Relaxed structures: Bi5Sb7

Films of Bi5Sb7 with (010) faces were cut to different thicknesses. Each has the bulk's composition, and bare surfaces. Indices refer to the conventional cell of the ordered crystal (Cm). On the hexagonal axes of the simpler crystal in which Sb and Bi aren't told apart, (010) is of the type {11-20}. The in-plane lattice was held at the bulk's, and all atoms relaxed.

The (010) surface of Bi5Sb7 (Cm), 6.6 Å film, relaxed in r2SCAN:
12
Lattice="8.4219 0.1275 0 -2.4441 7.2552 0 0 0 17.4421" pbc="T T F"
Bi 2.917 3.798 6.643
Bi 8.363 0.265 6.651
Sb 6.156 1.902 6.688
Sb 0.805 5.558 6.706
Sb 4.446 0.23 8.721
Sb 1.87 1.738 8.721
Bi -1.058 3.827 8.721
Sb 4.727 5.498 8.721
Sb 0.805 5.558 10.736
Bi 8.363 0.265 10.792
Sb 6.156 1.902 10.754
Bi 2.917 3.798 10.799

The (010) surface of Bi5Sb7 (Cm), 6.6 Å film, relaxed in PBEsol:
12
Lattice="8.0198 0.0023 0 -2.4347 7.2173 0 0 0 17.4421" pbc="T T F"
Bi -0.004 0.145 6.628
Bi 2.774 3.735 6.618
Sb 5.781 1.777 6.68
Sb 0.63 5.483 6.681
Sb 4.244 0.126 8.721
Sb 1.725 1.731 8.721
Bi -1.028 3.762 8.721
Sb 4.411 5.402 8.721
Bi -0.004 0.145 10.814
Sb 5.781 1.777 10.763
Bi 2.774 3.735 10.824
Sb 0.63 5.483 10.761

The (010) surface of Bi5Sb7 (Cm), 13.2 Å film, relaxed in r2SCAN (doubtful: the cells may differ in a second way, such as a distortion that only some of them made, so their differences needn't come from the stated change):
24
Lattice="8.4219 0.1275 0 -2.4441 7.2552 0 0 0 24.0619" pbc="T T F"
Sb 6.062 1.819 6.388
Sb 0.728 5.515 6.413
Bi 0.088 0.164 6.829
Bi 3.122 3.897 6.797
Sb 4.347 0.185 8.231
Bi -1.121 3.714 8.265
Sb 2.014 1.862 8.66
Sb 4.901 5.564 8.696
Sb 6.013 1.949 10.825
Sb 0.56 5.479 10.814
Bi -0.029 0.136 11.307
Bi 2.937 3.797 11.312
Bi 4.159 0.17 12.75
Bi -1.251 3.764 12.755
Sb 1.782 1.851 13.248
Sb 4.791 5.577 13.237
Sb 6.124 1.937 15.366
Sb 0.792 5.489 15.402
Bi 0.101 0.087 15.797
Sb 3.125 3.813 15.831
Bi -1.134 3.791 17.233
Bi 4.344 0.27 17.265
Sb 1.95 1.888 17.649
Sb 4.84 5.447 17.674

The (010) surface of Bi5Sb7 (Cm), 13.2 Å film, relaxed in PBEsol (doubtful: the cells may differ in a second way, such as a distortion that only some of them made, so their differences needn't come from the stated change):
24
Lattice="8.0198 0.0023 0 -2.4347 7.2173 0 0 0 24.0619" pbc="T T F"
Sb 5.719 1.722 6.348
Sb 0.593 5.454 6.358
Bi 0.108 0.119 6.923
Bi 2.931 3.752 6.922
Bi -1.061 3.713 8.25
Sb 4.181 0.106 8.254
Sb 1.812 1.749 8.824
Sb 4.532 5.409 8.851
Sb 5.651 1.841 10.726
Sb 0.427 5.468 10.714
Bi 0.019 0.18 11.38
Bi 2.801 3.788 11.361
Bi 4.018 0.18 12.701
Bi -1.198 3.789 12.682
Sb 1.645 1.859 13.348
Sb 4.434 5.45 13.336
Sb 5.75 1.8 15.211
Sb 0.595 5.358 15.237
Bi 0.157 0.104 15.812
Sb 2.964 3.715 15.807
Bi 4.149 0.143 17.14
Bi -1.109 3.727 17.139
Sb 1.81 1.845 17.704
Sb 4.502 5.33 17.713

The (010) surface of Bi5Sb7 (Cm), 19.9 Å film, relaxed in r2SCAN:
36
Lattice="8.4219 0.1275 0 -2.4441 7.2552 0 0 0 30.6816" pbc="T T F"
Bi 0.057 0.173 6.618
Sb 6.169 1.984 6.583
Bi 3.079 3.884 6.606
Sb 0.835 5.661 6.595
Sb 4.598 0.426 8.46
Sb 2.069 1.891 8.525
Bi -0.836 4.003 8.481
Sb 4.976 5.619 8.551
Sb 5.933 1.841 10.941
Bi 2.798 3.634 11.037
Sb 0.518 5.426 10.975
Bi 5.779 7.33 11.034
Bi -1.012 3.847 13.038
Bi 4.438 0.31 13.075
Sb 1.847 1.777 13.149
Sb 4.817 5.438 13.091
Sb 5.874 1.815 15.341
Sb 2.652 3.54 15.341
Sb 0.462 5.309 15.341
Bi 5.685 7.246 15.341
Sb 1.847 1.777 17.533
Bi 4.438 0.31 17.607
Bi -1.012 3.847 17.644
Sb 4.817 5.438 17.591
Bi 2.798 3.634 19.645
Bi 5.779 7.33 19.648
Sb 5.933 1.841 19.74
Sb 0.518 5.426 19.707
Sb 4.976 5.619 22.13
Sb 4.598 0.426 22.221
Sb 2.069 1.891 22.157
Bi -0.836 4.003 22.201
Bi 0.057 0.173 24.064
Sb 6.169 1.984 24.098
Bi 3.079 3.884 24.075
Sb 0.835 5.661 24.087

The (010) surface of Bi5Sb7 (Cm), 19.9 Å film, relaxed in PBEsol:
36
Lattice="8.0198 0.0023 0 -2.4347 7.2173 0 0 0 30.6816" pbc="T T F"
Sb 5.76 1.802 6.614
Sb 0.626 5.521 6.625
Bi 0.078 0.093 6.759
Bi 2.885 3.717 6.779
Sb 4.241 0.162 8.547
Bi -1.003 3.77 8.549
Sb 1.779 1.735 8.717
Sb 4.51 5.411 8.732
Sb 0.534 5.499 10.946
Sb 5.733 1.831 10.953
Bi -0.012 0.06 11.132
Bi 2.785 3.691 11.095
Bi -1.078 3.779 13.043
Bi 4.153 0.178 13.084
Sb 1.674 1.811 13.201
Sb 4.429 5.362 13.183
Bi 7.977 0.085 15.341
Sb 5.733 1.89 15.341
Sb 2.73 3.671 15.341
Sb 0.534 5.41 15.341
Sb 1.674 1.811 17.48
Sb 4.429 5.362 17.498
Bi 4.153 0.178 17.597
Bi -1.078 3.779 17.638
Bi -0.012 0.06 19.549
Bi 2.785 3.691 19.587
Sb 5.733 1.831 19.729
Sb 0.534 5.499 19.736
Sb 1.779 1.735 21.965
Sb 4.51 5.411 21.95
Sb 4.241 0.162 22.135
Bi -1.003 3.77 22.133
Bi 0.078 0.093 23.923
Bi 2.885 3.717 23.903
Sb 5.76 1.802 24.068
Sb 0.626 5.521 24.057
